Relaxed structures: Pm-3m YPd3(110) on Fm-3m Mg2Ge(110)

4 cells of YPd3(110) on 3 of Mg2Ge(110), with [001] along [1-1-2]; the film is strained by −4.9% and −4.9% in the plane and +5.5% along its normal. The learned potential PET-MAD placed the film on the substrate, for up to three pairs of terminations. DFT then relaxed up to 6 Å on each side of the interface, with the rest of the substrate held and the rest of the film rigid, and the same atoms of each slab alone.

The interface (30 Ge, 60 Mg, 48 Pd and 16 Y atoms), relaxed in r2SCAN+rVV10:
154
Lattice="4.4848 6.3425 0 -8.9696 6.3425 0 0 0 46.08" pbc="T T F"
Ge -2.241 3.172 6.711
Ge 2.244 3.172 6.711
Ge -2.241 9.514 6.711
Mg 0.001 1.714 6.803
Mg -4.484 4.628 6.806
Mg 0.001 4.628 6.806
Mg -4.484 8.056 6.803
Mg 0.001 8.056 6.803
Mg -4.484 10.97 6.806
Ge 0 0 8.926
Ge -4.485 6.343 8.926
Ge 0 6.343 8.926
Mg -2.242 1.612 8.958
Mg -2.241 4.732 8.957
Mg 2.244 4.732 8.957
Mg -6.727 7.954 8.958
Mg -2.242 7.954 8.958
Mg -2.241 11.074 8.957
Mg 0 1.586 11.224
Ge -2.242 3.171 11.224
Ge 2.242 3.171 11.224
Mg -4.485 4.757 11.224
Mg 0 4.757 11.224
Mg -4.485 7.928 11.224
Mg 0 7.928 11.224
Ge -2.242 9.514 11.224
Mg -4.485 11.099 11.224
Ge 0 0 13.466
Mg -2.242 1.586 13.466
Mg -6.727 4.757 13.466
Mg -2.242 4.757 13.466
Mg 2.242 4.757 13.466
Ge -4.485 6.343 13.466
Ge 0 6.343 13.466
Mg -6.727 7.928 13.466
Mg -2.242 7.928 13.466
Mg 0 1.586 15.709
Ge -2.242 3.171 15.709
Ge 2.242 3.171 15.709
Mg -4.485 4.757 15.709
Mg 0 4.757 15.709
Mg -4.485 7.928 15.709
Mg 0 7.928 15.709
Ge -2.242 9.514 15.709
Mg -4.485 11.099 15.709
Ge 0 0 17.951
Mg -2.242 1.586 17.951
Mg -6.727 4.757 17.951
Mg -2.242 4.757 17.951
Mg 2.242 4.757 17.951
Ge -4.485 6.343 17.951
Ge 0 6.343 17.951
Mg -6.727 7.928 17.951
Mg -2.242 7.928 17.951
Mg 0 1.586 20.194
Ge -2.242 3.171 20.194
Ge 2.242 3.171 20.194
Mg -4.485 4.757 20.194
Mg 0 4.757 20.194
Mg -4.485 7.928 20.194
Mg 0 7.928 20.194
Ge -2.242 9.514 20.194
Mg -4.485 11.099 20.194
Mg -2.317 4.748 22.425
Mg 2.269 4.724 22.426
Ge -8.952 6.336 22.427
Ge -0.023 6.313 22.379
Mg 2.261 7.892 22.412
Mg -2.333 7.951 22.435
Mg -6.683 4.761 22.474
Ge -4.483 6.336 22.52
Mg -6.673 7.905 22.457
Mg -0.033 4.675 24.518
Mg -0.103 7.955 24.458
Ge -2.268 3.143 24.625
Mg -4.523 11.138 24.646
Mg 0.001 1.612 24.665
Ge -6.663 9.388 24.684
Ge -2.264 9.607 24.74
Mg -4.448 4.755 24.947
Mg -4.294 7.864 24.956
Ge -0.201 6.259 26.67
Mg 2.111 4.618 26.808
Mg 1.711 7.944 26.752
Ge 4.076 6.618 26.98
Mg -1.403 8.795 27.189
Mg -1.571 4.144 27.332
Mg -6.475 7.728 27.316
Ge -3.947 5.994 27.367
Mg -3.74 10.523 27.587
Pd -3.735 3.463 28.621
Pd -5.947 5.075 28.628
Pd -1.64 6.56 28.693
Pd -3.895 8.13 28.665
Pd -1.425 1.873 28.816
Pd 0.61 5.121 28.831
Pd -5.984 9.766 28.922
Pd -8.118 6.538 28.983
Pd 0.685 7.485 30.163
Pd -1.561 4.205 30.273
Y 2.92 5.828 30.326
Pd -5.988 7.403 30.337
Y -1.554 8.992 30.331
Pd -3.752 10.529 30.308
Y 0.725 2.669 30.359
Y -3.805 5.779 30.415
Pd -1.549 1.847 31.799
Pd -3.787 3.413 31.832
Pd 0.697 5.042 31.793
Pd -8.273 6.596 31.835
Pd -1.529 6.604 31.777
Pd -3.775 8.196 31.846
Pd -6.041 5.013 31.853
Pd -6.013 9.797 31.856
Pd 0.695 2.644 33.341
Y -1.532 4.228 33.35
Pd 2.939 5.822 33.348
Y 0.697 7.389 33.343
Pd -1.538 8.971 33.343
Pd -3.772 5.813 33.359
Y -6.031 7.407 33.362
Y -3.784 10.569 33.379
Pd -1.541 1.848 34.858
Pd -3.782 3.433 34.863
Pd -6.026 5.019 34.858
Pd 0.702 5.019 34.858
Pd -8.267 6.604 34.863
Pd -1.54 6.604 34.863
Pd -3.783 8.191 34.858
Pd -6.024 9.776 34.863
Y 0.701 2.641 36.357
Pd -1.541 4.228 36.414
Y -3.784 5.812 36.357
Y 2.943 5.812 36.357
Pd -6.026 7.399 36.414
Pd 0.701 7.399 36.414
Y -1.542 8.984 36.357
Pd -3.784 10.57 36.414
Pd -1.551 1.857 37.93
Pd -3.772 3.428 37.931
Pd -6.036 5.028 37.93
Pd 0.691 5.028 37.93
Pd -8.257 6.599 37.931
Pd -1.53 6.599 37.931
Pd -3.794 8.2 37.93
Pd -6.015 9.77 37.931
Pd 0.702 2.642 39.303
Pd -3.783 5.813 39.303
Pd 2.944 5.813 39.303
Pd -1.541 8.985 39.303
Y -1.54 4.228 39.393
Y -6.025 7.399 39.393
Y 0.702 7.399 39.393
Y -3.783 10.57 39.393

The strained slab of Pm-3m YPd3(110) alone (48 Pd and 16 Y atoms), relaxed in r2SCAN+rVV10:
64
Lattice="4.4848 6.3425 0 -8.9696 6.3425 0 0 0 24" pbc="T T F"
Pd -1.572 1.824 6.764
Pd -3.768 3.377 6.763
Pd -6.057 4.995 6.763
Pd 0.669 4.992 6.763
Pd -8.254 6.549 6.763
Pd -1.529 6.546 6.762
Pd -3.816 8.164 6.763
Pd -6.013 9.717 6.763
Y 0.693 2.599 8.163
Pd -1.549 4.186 8.197
Y -3.792 5.771 8.162
Y 2.935 5.77 8.158
Pd -6.035 7.356 8.197
Pd 0.692 7.355 8.193
Y -1.55 8.941 8.157
Pd -3.792 10.527 8.193
Pd -1.549 1.804 9.703
Pd -3.795 3.392 9.703
Pd -6.034 4.975 9.703
Pd 0.695 4.977 9.704
Pd -8.279 6.563 9.703
Pd -1.551 6.565 9.704
Pd -3.79 8.148 9.703
Pd -6.036 9.736 9.704
Pd 0.693 2.598 11.219
Y -1.55 4.184 11.203
Pd -3.792 5.769 11.219
Pd 2.936 5.77 11.219
Y -6.035 7.356 11.203
Y 0.692 7.356 11.204
Pd -1.549 8.941 11.219
Y -3.792 10.527 11.204
Pd -1.549 1.805 12.717
Pd -3.791 3.39 12.722
Pd -6.034 4.977 12.717
Pd 0.693 4.977 12.717
Pd -8.276 6.561 12.722
Pd -1.548 6.561 12.722
Pd -3.792 8.148 12.717
Pd -6.033 9.733 12.722
Y 0.692 2.598 14.216
Y -3.793 5.77 14.216
Y 2.934 5.77 14.216
Y -1.55 8.941 14.216
Pd -1.55 4.185 14.273
Pd -6.035 7.356 14.273
Pd 0.693 7.356 14.273
Pd -3.792 10.527 14.273
Pd -1.56 1.814 15.789
Pd -3.781 3.385 15.79
Pd -6.045 4.985 15.789
Pd 0.683 4.985 15.789
Pd -8.266 6.556 15.79
Pd -1.538 6.556 15.79
Pd -3.802 8.157 15.789
Pd -6.023 9.727 15.79
Pd 0.693 2.599 17.162
Pd -3.792 5.77 17.162
Pd 2.935 5.77 17.162
Pd -1.549 8.942 17.162
Y -1.549 4.185 17.252
Y -6.034 7.356 17.252
Y 0.694 7.356 17.252
Y -3.791 10.527 17.252

The interface (30 Ge, 60 Mg, 48 Pd and 16 Y atoms), relaxed in r2SCAN+rVV10:
154
Lattice="4.4848 6.3425 0 -8.9696 6.3425 0 0 0 48" pbc="T T F"
Ge -2.241 3.172 7.314
Ge 2.244 3.172 7.314
Ge -2.241 9.514 7.314
Mg 0.001 1.714 7.407
Mg -4.484 4.628 7.41
Mg 0.001 4.628 7.41
Mg -4.484 8.056 7.407
Mg 0.001 8.056 7.407
Mg -4.484 10.97 7.41
Ge 0 0 9.53
Ge -4.485 6.343 9.53
Ge 0 6.343 9.53
Mg -2.242 1.612 9.561
Mg -2.241 4.732 9.56
Mg 2.244 4.732 9.56
Mg -6.727 7.954 9.561
Mg -2.242 7.954 9.561
Mg -2.241 11.074 9.56
Mg 0 1.586 11.828
Ge -2.242 3.171 11.828
Ge 2.242 3.171 11.828
Mg -4.485 4.757 11.828
Mg 0 4.757 11.828
Mg -4.485 7.928 11.828
Mg 0 7.928 11.828
Ge -2.242 9.514 11.828
Mg -4.485 11.099 11.828
Ge 0 0 14.07
Mg -2.242 1.586 14.07
Mg -6.727 4.757 14.07
Mg -2.242 4.757 14.07
Mg 2.242 4.757 14.07
Ge -4.485 6.343 14.07
Ge 0 6.343 14.07
Mg -6.727 7.928 14.07
Mg -2.242 7.928 14.07
Mg 0 1.586 16.312
Ge -2.242 3.171 16.312
Ge 2.242 3.171 16.312
Mg -4.485 4.757 16.312
Mg 0 4.757 16.312
Mg -4.485 7.928 16.312
Mg 0 7.928 16.312
Ge -2.242 9.514 16.312
Mg -4.485 11.099 16.312
Ge 0 0 18.555
Mg -2.242 1.586 18.555
Mg -6.727 4.757 18.555
Mg -2.242 4.757 18.555
Mg 2.242 4.757 18.555
Ge -4.485 6.343 18.555
Ge 0 6.343 18.555
Mg -6.727 7.928 18.555
Mg -2.242 7.928 18.555
Mg 0 1.586 20.797
Ge -2.242 3.171 20.797
Ge 2.242 3.171 20.797
Mg -4.485 4.757 20.797
Mg 0 4.757 20.797
Mg -4.485 7.928 20.797
Mg 0 7.928 20.797
Ge -2.242 9.514 20.797
Mg -4.485 11.099 20.797
Mg -2.223 1.597 23.025
Mg -2.238 4.779 23.033
Ge -4.497 6.338 23.019
Ge 0.024 6.353 23.04
Mg -6.753 7.922 23.046
Mg -2.224 7.933 23.037
Mg -2.268 11.087 23.049
Ge -4.49 12.669 23.033
Mg 2.26 4.747 23.064
Mg -4.443 7.875 25.223
Mg -0.04 1.516 25.26
Ge -2.22 3.222 25.254
Mg -4.495 4.762 25.259
Mg 0.009 4.769 25.262
Mg 0.029 7.941 25.28
Ge -2.261 9.522 25.276
Ge -6.713 9.486 25.354
Mg -4.479 11.109 25.377
Mg 2.035 5.048 27.431
Pd 0.427 2.774 27.497
Pd -4.53 3.242 27.508
Ge -0.025 0.041 27.598
Mg -1.919 4.809 27.562
Mg -6.279 7.921 27.607
Mg -2.497 8.126 27.591
Mg -2.115 1.866 27.728
Ge -4.355 5.994 27.702
Ge -0.02 6.759 27.693
Mg -2.362 11.133 27.776
Pd 0.012 4.708 29.399
Pd -4.425 7.747 29.453
Pd 1.737 6.698 29.685
Pd -2.771 9.71 29.853
Y -8.113 7.397 30.24
Pd -1.373 2.625 30.275
Y -3.641 4.173 30.258
Pd -5.902 5.706 30.27
Y -5.595 10.534 30.259
Y -1.182 7.342 30.37
Pd 0.985 3.463 31.7
Pd -1.309 4.991 31.808
Pd -3.529 6.58 31.807
Pd -5.788 8.183 31.781
Pd 3.238 6.583 31.896
Pd 1.003 8.2 31.889
Pd -3.504 11.383 31.895
Pd -1.212 9.766 31.981
Y 0.972 5.788 33.34
Pd -7.977 7.436 33.33
Pd -1.28 7.363 33.333
Y -3.522 8.969 33.344
Pd -5.769 10.531 33.291
Y -1.242 2.647 33.403
Pd -3.487 4.247 33.366
Y -5.744 5.832 33.419
Pd 0.978 3.433 34.874
Pd -1.264 5.019 34.874
Pd -3.507 6.604 34.874
Pd 3.22 6.604 34.874
Pd -5.749 8.19 34.874
Pd 0.978 8.19 34.874
Pd -1.264 9.775 34.874
Pd -3.507 11.361 34.874
Pd -1.263 2.641 36.416
Y -3.502 4.222 36.369
Pd -5.748 5.812 36.416
Pd 0.979 5.812 36.416
Y -7.987 7.393 36.369
Y -1.259 7.393 36.369
Pd -3.506 8.983 36.416
Y -5.744 10.565 36.369
Pd 0.949 3.455 37.89
Pd -1.248 5.008 37.926
Pd -3.536 6.626 37.89
Pd 3.191 6.626 37.89
Pd -5.733 8.179 37.926
Pd 0.994 8.179 37.926
Pd -1.294 9.797 37.89
Pd -3.491 11.35 37.926
Pd -3.547 4.257 39.259
Pd -8.032 7.428 39.259
Pd -1.305 7.428 39.259
Pd -5.79 10.599 39.259
Y -1.247 2.628 39.591
Y -5.731 5.8 39.591
Y 0.996 5.8 39.591
Y -3.489 8.971 39.591
Pd -1.551 5.221 40.737
Pd -6.035 8.393 40.737
Pd 0.692 8.393 40.737
Pd -3.793 11.564 40.737

The strained slab of Pm-3m YPd3(110) alone (48 Pd and 16 Y atoms), relaxed in r2SCAN+rVV10:
64
Lattice="4.4848 6.3425 0 -8.9696 6.3425 0 0 0 25.6" pbc="T T F"
Pd 0.812 3.584 6.976
Pd -3.673 6.755 6.976
Pd 3.054 6.756 6.976
Pd -1.43 9.927 6.976
Y -3.422 4.199 8.137
Y -7.906 7.371 8.137
Y -1.179 7.371 8.137
Y -5.664 10.542 8.137
Pd -1.257 2.669 8.382
Pd -5.742 5.84 8.382
Pd 0.986 5.84 8.382
Pd -3.499 9.011 8.382
Pd 1.015 3.441 9.736
Pd -3.47 6.612 9.736
Pd 3.258 6.612 9.736
Pd -1.227 9.783 9.736
Pd -1.256 5.047 9.779
Pd -5.741 8.218 9.779
Pd 0.987 8.218 9.779
Pd -3.498 11.389 9.779
Y -1.233 2.652 11.321
Pd -3.483 4.243 11.257
Y -5.718 5.823 11.321
Y 1.009 5.823 11.321
Pd -7.968 7.414 11.257
Pd -1.241 7.414 11.257
Y -3.476 8.995 11.321
Pd -5.725 10.585 11.257
Pd 1.002 3.45 12.8
Pd -1.241 5.036 12.8
Pd -3.483 6.621 12.8
Pd 3.244 6.621 12.8
Pd -5.726 8.207 12.8
Pd 1.002 8.207 12.8
Pd -1.241 9.793 12.8
Pd -3.483 11.378 12.8
Pd -1.239 2.658 14.342
Y -3.478 4.239 14.295
Pd -5.724 5.829 14.342
Pd 1.003 5.829 14.342
Y -7.963 7.41 14.295
Y -1.236 7.41 14.295
Pd -3.482 9 14.342
Y -5.72 10.582 14.295
Pd 0.972 3.472 15.816
Pd -3.512 6.643 15.816
Pd 3.215 6.643 15.816
Pd -1.27 9.815 15.816
Pd -1.224 5.025 15.852
Pd -5.709 8.196 15.852
Pd 1.018 8.196 15.852
Pd -3.467 11.367 15.852
Pd -3.524 4.274 17.184
Pd -8.009 7.445 17.184
Pd -1.281 7.445 17.184
Pd -5.766 10.616 17.184
Y -1.223 2.645 17.516
Y -5.708 5.817 17.516
Y 1.019 5.817 17.516
Y -3.465 8.988 17.516
Pd -1.527 5.238 18.663
Pd -6.012 8.41 18.663
Pd 0.715 8.41 18.663
Pd -3.769 11.581 18.663

The interface (30 Ge, 60 Mg, 48 Pd and 16 Y atoms), relaxed in r2SCAN+rVV10:
154
Lattice="4.4848 6.3425 0 -8.9696 6.3425 0 0 0 48" pbc="T T F"
Ge -2.241 3.172 7.366
Ge 2.244 3.172 7.366
Ge -2.241 9.514 7.366
Mg 0.001 1.714 7.459
Mg -4.484 4.628 7.462
Mg 0.001 4.628 7.462
Mg -4.484 8.056 7.459
Mg 0.001 8.056 7.459
Mg -4.484 10.97 7.462
Ge 0 0 9.582
Mg -2.242 1.612 9.613
Mg -2.241 4.732 9.612
Mg 2.244 4.732 9.612
Ge -4.485 6.343 9.582
Ge 0 6.343 9.582
Mg -6.727 7.954 9.613
Mg -2.242 7.954 9.613
Mg -2.241 11.074 9.612
Mg 0 1.586 11.88
Ge -2.242 3.171 11.88
Ge 2.242 3.171 11.88
Mg -4.485 4.757 11.88
Mg 0 4.757 11.88
Mg -4.485 7.928 11.88
Mg 0 7.928 11.88
Ge -2.242 9.514 11.88
Mg -4.485 11.099 11.88
Ge 0 0 14.122
Mg -2.242 1.586 14.122
Mg -6.727 4.757 14.122
Mg -2.242 4.757 14.122
Mg 2.242 4.757 14.122
Ge -4.485 6.343 14.122
Ge 0 6.343 14.122
Mg -6.727 7.928 14.122
Mg -2.242 7.928 14.122
Mg 0 1.586 16.364
Ge -2.242 3.171 16.364
Ge 2.242 3.171 16.364
Mg -4.485 4.757 16.364
Mg 0 4.757 16.364
Mg -4.485 7.928 16.364
Mg 0 7.928 16.364
Ge -2.242 9.514 16.364
Mg -4.485 11.099 16.364
Ge 0 0 18.607
Mg -2.242 1.586 18.607
Mg -6.727 4.757 18.607
Mg -2.242 4.757 18.607
Mg 2.242 4.757 18.607
Ge -4.485 6.343 18.607
Ge 0 6.343 18.607
Mg -6.727 7.928 18.607
Mg -2.242 7.928 18.607
Mg 0 1.586 20.849
Ge -2.242 3.171 20.849
Ge 2.242 3.171 20.849
Mg -4.485 4.757 20.849
Mg 0 4.757 20.849
Mg -4.485 7.928 20.849
Mg 0 7.928 20.849
Ge -2.242 9.514 20.849
Mg -4.485 11.099 20.849
Ge -4.512 6.333 23.046
Ge 0.017 0.023 23.143
Mg -2.273 4.752 23.071
Mg 2.289 4.78 23.109
Ge 0.006 6.317 23.113
Mg -2.189 7.903 23.066
Mg 2.226 7.906 23.079
Mg -6.755 7.955 23.111
Mg -2.271 11.09 23.075
Ge -2.328 3.097 25.23
Mg -4.362 7.928 25.163
Mg -4.592 4.732 25.315
Mg -0.076 4.709 25.3
Ge -2.207 9.464 25.289
Ge 2.299 3.305 25.378
Mg -0.091 1.62 25.467
Mg -0.038 7.859 25.534
Mg -4.268 11.154 25.51
Mg -6.452 7.796 27.214
Mg 2.179 5.351 27.286
Mg -2.245 4.439 27.386
Ge -4.277 6.284 27.479
Ge -8.747 6.489 27.727
Mg -2.79 8.552 27.733
Ge -0.326 6.237 27.926
Mg -1.739 1.821 28.959
Mg -6.373 5.388 29.047
Pd -4.836 7.789 29.478
Pd -0.689 4.145 29.655
Pd 1.29 6.215 29.825
Y -3.12 5.464 30.149
Y -5.17 11.379 30.128
Y 1.352 2.034 30.167
Y -0.623 8.272 30.189
Pd -2.993 9.703 30.184
Pd -2.887 2.869 31.365
Pd -0.824 1.137 31.543
Pd -5.243 4.381 31.528
Pd -7.489 5.947 31.59
Pd 1.471 4.335 31.727
Pd -5.301 9.109 31.75
Pd -0.781 5.966 31.75
Pd -2.983 7.563 31.791
Pd -3.056 5.113 33.129
Pd -7.561 8.278 33.129
Pd -0.68 8.406 33.123
Pd -5.234 11.527 33.149
Y -0.799 3.547 33.164
Y -5.279 6.723 33.184
Y 1.49 6.778 33.169
Y -2.989 9.946 33.246
Pd -0.775 1.196 34.698
Pd -3.007 2.787 34.713
Pd -5.244 4.373 34.714
Pd 1.465 4.361 34.659
Pd -7.5 5.963 34.709
Pd -0.776 5.957 34.654
Pd -3.003 7.527 34.67
Pd -5.27 9.117 34.667
Pd -0.772 3.575 36.186
Y -3.013 5.159 36.222
Pd -5.256 6.746 36.186
Pd 1.471 6.746 36.186
Y -7.498 8.331 36.222
Y -0.771 8.331 36.222
Pd -3.014 9.917 36.186
Y -5.256 11.502 36.222
Pd -0.775 1.2 37.703
Pd -3.009 2.779 37.7
Pd -5.26 4.372 37.703
Pd 1.467 4.372 37.703
Pd -7.494 5.951 37.7
Pd -0.766 5.951 37.7
Pd -3.017 7.543 37.703
Pd -5.251 9.122 37.7
Pd -3.012 5.162 39.199
Pd -7.497 8.333 39.199
Pd -0.77 8.333 39.199
Pd -5.255 11.504 39.199
Y -0.77 3.575 39.25
Y -5.255 6.746 39.25
Y 1.472 6.746 39.25
Y -3.013 9.917 39.25
Pd -0.746 1.179 40.659
Pd -3.04 2.801 40.656
Pd -5.231 4.351 40.659
Pd 1.496 4.351 40.659
Pd -7.525 5.972 40.656
Pd -0.797 5.972 40.656
Pd -2.989 7.522 40.659
Pd -5.282 9.143 40.656

The strained slab of Pm-3m YPd3(110) alone (48 Pd and 16 Y atoms), relaxed in r2SCAN+rVV10:
64
Lattice="4.4848 6.3425 0 -8.9696 6.3425 0 0 0 24" pbc="T T F"
Pd -0.766 3.556 6.818
Y -3.008 5.142 6.795
Pd -5.251 6.728 6.818
Pd 1.476 6.728 6.818
Y -7.493 8.313 6.795
Y -0.766 8.313 6.795
Pd -3.008 9.899 6.818
Y -5.25 11.485 6.795
Pd -0.763 1.176 8.191
Pd -3.011 2.765 8.191
Pd -5.248 4.347 8.191
Pd 1.479 4.347 8.191
Pd -7.495 5.936 8.191
Pd -0.768 5.936 8.191
Pd -3.006 7.519 8.191
Pd -5.253 9.107 8.191
Pd -3.008 5.142 9.725
Pd -7.493 8.313 9.725
Pd -0.766 8.313 9.725
Pd -5.251 11.484 9.725
Y -0.766 3.556 9.807
Y -5.251 6.727 9.807
Y 1.477 6.727 9.807
Y -3.008 9.899 9.807
Pd -0.76 1.173 11.276
Pd -3.015 2.768 11.275
Pd -5.245 4.345 11.276
Pd 1.483 4.345 11.276
Pd -7.5 5.939 11.275
Pd -0.772 5.939 11.275
Pd -3.002 7.516 11.276
Pd -5.257 9.11 11.275
Pd -0.766 3.556 12.774
Y -3.008 5.141 12.811
Pd -5.251 6.728 12.774
Pd 1.476 6.728 12.774
Y -7.493 8.312 12.811
Y -0.766 8.312 12.811
Pd -3.009 9.899 12.774
Y -5.25 11.483 12.811
Pd -0.77 1.182 14.291
Pd -3.003 2.761 14.289
Pd -5.255 4.353 14.291
Pd 1.473 4.353 14.291
Pd -7.488 5.932 14.289
Pd -0.761 5.932 14.289
Pd -3.012 7.525 14.291
Pd -5.246 9.104 14.289
Y -0.765 3.556 15.839
Pd -3.007 5.144 15.787
Y -5.25 6.727 15.839
Y 1.477 6.727 15.839
Pd -7.492 8.315 15.787
Pd -0.765 8.315 15.787
Y -3.007 9.899 15.839
Pd -5.25 11.486 15.787
Pd -0.741 1.161 17.247
Pd -3.034 2.782 17.245
Pd -5.226 4.332 17.247
Pd 1.501 4.332 17.247
Pd -7.519 5.954 17.245
Pd -0.792 5.954 17.245
Pd -2.984 7.504 17.247
Pd -5.277 9.125 17.245
